Relaxed structures: P21/c HfO2(10-1) on Fm-3m TbN(100)

2 cells of HfO2(10-1) on 6 of TbN(100), with [101] along [011]; the film is strained by +3.7% and +0.8% in the plane and −2.3% along its normal. The learned potential PET-MAD placed the film on the substrate, for up to three pairs of terminations. DFT then relaxed up to 6 Å on each side of the interface, with the rest of the substrate held and the rest of the film rigid, and the same atoms of each slab alone.

The interface (40 Hf, 54 N, 80 O and 54 Tb atoms), relaxed in r2SCAN+rVV10:
228
Lattice="6.9516 0 0 0 10.4274 0 0 0 53.76" pbc="T T F"
N 1.733 1.734 6.798
N 5.209 1.734 6.798
Tb 0 3.474 6.764
Tb 3.476 3.474 6.764
N 1.733 5.21 6.798
N 5.209 5.21 6.798
Tb 0 6.95 6.764
Tb 3.476 6.95 6.764
N 1.733 8.686 6.798
N 5.209 8.686 6.798
Tb 0 10.425 6.764
Tb 3.476 10.425 6.764
Tb 1.742 1.739 9.137
Tb 5.218 1.739 9.137
N 3.47 3.474 9.12
N 6.946 3.474 9.12
Tb 1.742 5.214 9.137
Tb 5.218 5.214 9.137
N 3.47 6.95 9.12
N 6.946 6.95 9.12
Tb 1.742 8.69 9.137
Tb 5.218 8.69 9.137
N 3.47 10.426 9.12
N 6.946 10.426 9.12
Tb 0 0 11.58
Tb 3.476 0 11.58
N 1.738 1.738 11.58
N 5.214 1.738 11.58
Tb 0 3.476 11.58
Tb 3.476 3.476 11.58
N 1.738 5.214 11.58
N 5.214 5.214 11.58
Tb 0 6.952 11.58
Tb 3.476 6.952 11.58
N 1.738 8.69 11.58
N 5.214 8.69 11.58
N 0 0 14.038
N 3.476 0 14.038
Tb 1.738 1.738 14.038
Tb 5.214 1.738 14.038
N 0 3.476 14.038
N 3.476 3.476 14.038
Tb 1.738 5.214 14.038
Tb 5.214 5.214 14.038
N 0 6.952 14.038
N 3.476 6.952 14.038
Tb 1.738 8.69 14.038
Tb 5.214 8.69 14.038
Tb 0 0 16.495
Tb 3.476 0 16.495
N 1.738 1.738 16.495
N 5.214 1.738 16.495
Tb 0 3.476 16.495
Tb 3.476 3.476 16.495
N 1.738 5.214 16.495
N 5.214 5.214 16.495
Tb 0 6.952 16.495
Tb 3.476 6.952 16.495
N 1.738 8.69 16.495
N 5.214 8.69 16.495
N 0 0 18.953
N 3.476 0 18.953
Tb 1.738 1.738 18.953
Tb 5.214 1.738 18.953
N 0 3.476 18.953
N 3.476 3.476 18.953
Tb 1.738 5.214 18.953
Tb 5.214 5.214 18.953
N 0 6.952 18.953
N 3.476 6.952 18.953
Tb 1.738 8.69 18.953
Tb 5.214 8.69 18.953
Tb 0 0 21.411
Tb 3.476 0 21.411
N 1.738 1.738 21.411
N 5.214 1.738 21.411
Tb 0 3.476 21.411
Tb 3.476 3.476 21.411
N 1.738 5.214 21.411
N 5.214 5.214 21.411
Tb 0 6.952 21.411
Tb 3.476 6.952 21.411
N 1.738 8.69 21.411
N 5.214 8.69 21.411
N 0.025 0.055 23.798
N 3.501 6.949 23.802
Tb 1.743 8.691 23.774
Tb 5.214 8.659 23.786
N 3.451 0.04 23.865
Tb 1.742 1.764 23.911
Tb 5.21 1.761 23.927
N 3.497 3.457 23.928
Tb 1.744 5.175 23.909
Tb 5.201 5.182 23.904
N 6.933 6.918 23.863
N 6.928 3.47 24.003
N 1.71 8.641 26.064
N 5.226 8.701 26.061
N 1.843 5.343 26.196
Tb 0.054 7.005 26.221
Tb 3.441 7.051 26.197
Tb 3.487 10.271 26.242
Tb 6.947 10.275 26.182
N 5.219 1.566 26.544
N 5.103 5.326 26.523
N 1.735 1.782 26.6
Tb 0.028 3.528 26.627
Tb 3.444 3.555 26.663
O 0.171 5.159 28.16
O 0.135 0.092 28.307
O 3.29 10.323 28.544
Hf 5.221 5.908 28.615
O 3.543 7.379 28.569
Hf 5.27 1.101 28.671
Hf 1.699 1.237 28.707
O 3.631 2.427 28.7
O 3.276 4.874 28.722
O 6.819 2.507 28.949
Hf 1.713 6.172 28.963
O 6.737 7.4 28.993
O 5.339 9.805 29.885
O 5.394 4.546 30.036
Hf 3.443 8.951 30.149
Hf 3.462 3.663 30.379
O 1.414 4.789 30.519
O 1.446 9.946 30.468
O 1.857 2.229 30.65
O 1.88 7.4 30.639
Hf 6.777 8.586 30.673
Hf 6.857 3.349 30.841
O 4.941 2.274 31.054
O 4.834 7.637 31.132
O 3.588 10.327 31.723
O 3.586 5.144 31.771
Hf 1.65 0.65 32.221
Hf 1.625 5.95 32.29
O 6.534 4.858 32.416
O 6.532 10.065 32.39
O 0.047 7.413 32.525
O 0.072 2.175 32.578
Hf 4.973 1.031 32.725
Hf 4.977 6.317 32.703
O 3 1.765 33.369
O 3 6.978 33.369
O 1.805 4.375 33.555
O 1.805 9.589 33.555
Hf 6.774 3.705 34.176
Hf 6.774 8.919 34.176
O 4.713 4.769 34.318
O 4.713 9.983 34.318
O 5.234 2.248 34.528
O 5.234 7.462 34.528
Hf 3.175 3.31 34.672
Hf 3.175 8.524 34.672
O 1.191 2.642 35.295
O 1.191 7.856 35.295
O 6.947 0.039 35.479
O 6.947 5.252 35.479
Hf 4.968 0.701 36.106
Hf 4.968 5.915 36.106
O 2.911 4.854 36.251
O 2.911 10.068 36.251
O 3.423 2.16 36.456
O 3.423 7.374 36.456
Hf 1.364 1.1 36.6
Hf 1.364 6.314 36.6
O 6.337 1.765 37.227
O 6.337 6.978 37.227
O 5.141 4.375 37.413
O 5.141 9.589 37.413
Hf 3.159 3.705 38.035
Hf 3.159 8.919 38.035
O 1.098 4.769 38.176
O 1.098 9.983 38.176
O 1.62 2.248 38.387
O 1.62 7.462 38.387
Hf 6.512 3.31 38.53
Hf 6.512 8.524 38.53
O 4.528 2.642 39.154
O 4.528 7.856 39.154
O 3.332 0.039 39.337
O 3.332 5.252 39.337
Hf 1.353 0.701 39.964
Hf 1.353 5.915 39.964
O 6.248 4.854 40.109
O 6.248 10.068 40.109
O 6.76 2.16 40.314
O 6.76 7.374 40.314
Hf 4.701 1.1 40.458
Hf 4.701 6.314 40.458
O 2.722 1.765 41.086
O 2.722 6.978 41.086
O 1.527 4.375 41.272
O 1.527 9.589 41.272
Hf 6.508 3.702 41.921
Hf 6.508 8.916 41.921
O 4.393 4.762 42.011
O 4.393 9.976 42.011
O 4.928 2.257 42.253
O 4.928 7.471 42.253
Hf 2.841 3.302 42.406
Hf 2.841 8.516 42.406
O 0.901 2.646 43.074
O 0.901 7.859 43.074
O 6.653 0.08 43.165
O 6.653 5.294 43.165
Hf 4.648 0.697 43.752
Hf 4.648 5.911 43.752
O 2.628 4.859 44.023
O 2.628 10.073 44.023
O 3.13 2.157 44.262
O 3.13 7.371 44.262
Hf 1.034 1.019 44.484
Hf 1.034 6.233 44.484
O 4.906 4.336 44.942
O 4.906 9.55 44.942
O 5.97 1.72 44.991
O 5.97 6.933 44.991
Hf 2.784 3.549 45.74
Hf 2.784 8.763 45.74
O 0.815 4.691 45.912
O 0.815 9.905 45.912
O 1.273 2.257 46.129
Hf 6.138 3.328 46.089
O 1.273 7.471 46.129
Hf 6.138 8.542 46.089
O 4.314 3.18 47.023
O 4.314 8.394 47.023

The strained slab of P21/c HfO2(10-1) alone (40 Hf and 80 O atoms), relaxed in r2SCAN+rVV10:
120
Lattice="6.9516 0 0 0 10.4274 0 0 0 33.6" pbc="T T F"
O 0.156 0.992 7.481
O 0.156 6.206 7.481
O 3.327 4.841 8.052
O 3.327 10.054 8.052
Hf 5.29 0.733 8.337
O 3.665 2.081 8.343
Hf 5.29 5.947 8.337
O 3.665 7.295 8.343
Hf 1.877 0.927 8.488
Hf 1.877 6.141 8.488
O 5.524 4.071 9.023
O 5.525 9.284 9.023
Hf 3.444 3.621 9.751
Hf 3.444 8.835 9.751
O 1.399 4.731 9.903
O 1.399 9.945 9.903
O 6.034 1.4 9.97
O 6.034 6.614 9.97
O 1.72 2.263 10.057
O 1.721 7.476 10.057
Hf 6.747 3.32 10.44
Hf 6.748 8.534 10.44
O 3.597 0.229 10.89
O 3.597 5.443 10.891
O 4.689 2.998 11.237
O 4.689 8.212 11.237
Hf 1.658 0.716 11.767
Hf 1.658 5.93 11.767
O 6.577 4.847 11.874
O 6.577 10.061 11.874
Hf 4.999 1.152 12.124
Hf 4.999 6.366 12.124
O 0.143 2.165 12.182
O 0.143 7.378 12.182
O 3.002 1.769 12.848
O 3.002 6.982 12.848
O 1.807 4.38 13.034
O 1.807 9.593 13.034
Hf 6.776 3.709 13.655
Hf 6.776 8.923 13.655
O 4.715 4.773 13.797
O 4.715 9.987 13.797
O 5.237 2.253 14.007
O 5.237 7.466 14.007
Hf 3.177 3.314 14.151
Hf 3.177 8.528 14.151
O 1.194 2.646 14.774
O 1.194 7.86 14.774
O 6.949 0.043 14.958
O 6.949 5.256 14.958
Hf 4.97 0.705 15.585
Hf 4.97 5.919 15.585
O 2.913 4.858 15.73
O 2.913 10.072 15.73
O 3.425 2.164 15.935
O 3.425 7.378 15.935
Hf 1.367 1.104 16.079
Hf 1.367 6.318 16.079
O 6.339 1.769 16.706
O 6.339 6.982 16.706
O 5.144 4.38 16.892
O 5.144 9.593 16.892
Hf 3.161 3.709 17.514
Hf 3.161 8.923 17.514
O 1.101 4.773 17.656
O 1.101 9.987 17.656
O 1.622 2.253 17.866
O 1.622 7.466 17.866
Hf 6.514 3.314 18.01
Hf 6.514 8.528 18.01
O 4.53 2.646 18.633
O 4.53 7.86 18.633
O 3.334 0.043 18.816
O 3.334 5.256 18.816
Hf 1.355 0.705 19.443
Hf 1.355 5.919 19.443
O 6.25 4.858 19.589
O 6.25 10.072 19.589
O 6.762 2.164 19.793
O 6.762 7.378 19.793
Hf 4.703 1.104 19.938
Hf 4.703 6.318 19.938
O 2.724 1.769 20.565
O 2.724 6.982 20.565
O 1.529 4.38 20.751
O 1.529 9.593 20.751
Hf 6.51 3.707 21.4
Hf 6.51 8.92 21.4
O 4.396 4.766 21.49
O 4.396 9.98 21.49
O 4.93 2.261 21.732
O 4.93 7.475 21.732
Hf 2.843 3.306 21.886
Hf 2.843 8.52 21.886
O 6.655 0.084 22.644
O 0.903 2.65 22.553
O 6.655 5.298 22.644
O 0.903 7.864 22.553
Hf 4.65 0.701 23.232
Hf 4.65 5.915 23.232
O 2.63 4.863 23.503
O 2.63 10.077 23.503
O 3.132 2.162 23.741
O 3.132 7.375 23.741
Hf 1.036 1.023 23.963
Hf 1.036 6.237 23.963
O 4.908 4.34 24.422
O 4.908 9.554 24.422
O 5.972 1.724 24.47
O 5.972 6.937 24.47
Hf 2.787 3.553 25.22
Hf 2.787 8.767 25.22
O 0.818 4.696 25.391
O 0.818 9.909 25.391
O 1.275 2.261 25.608
Hf 6.14 3.332 25.569
O 1.275 7.475 25.608
Hf 6.14 8.546 25.569
O 4.316 3.184 26.502
O 4.316 8.398 26.502
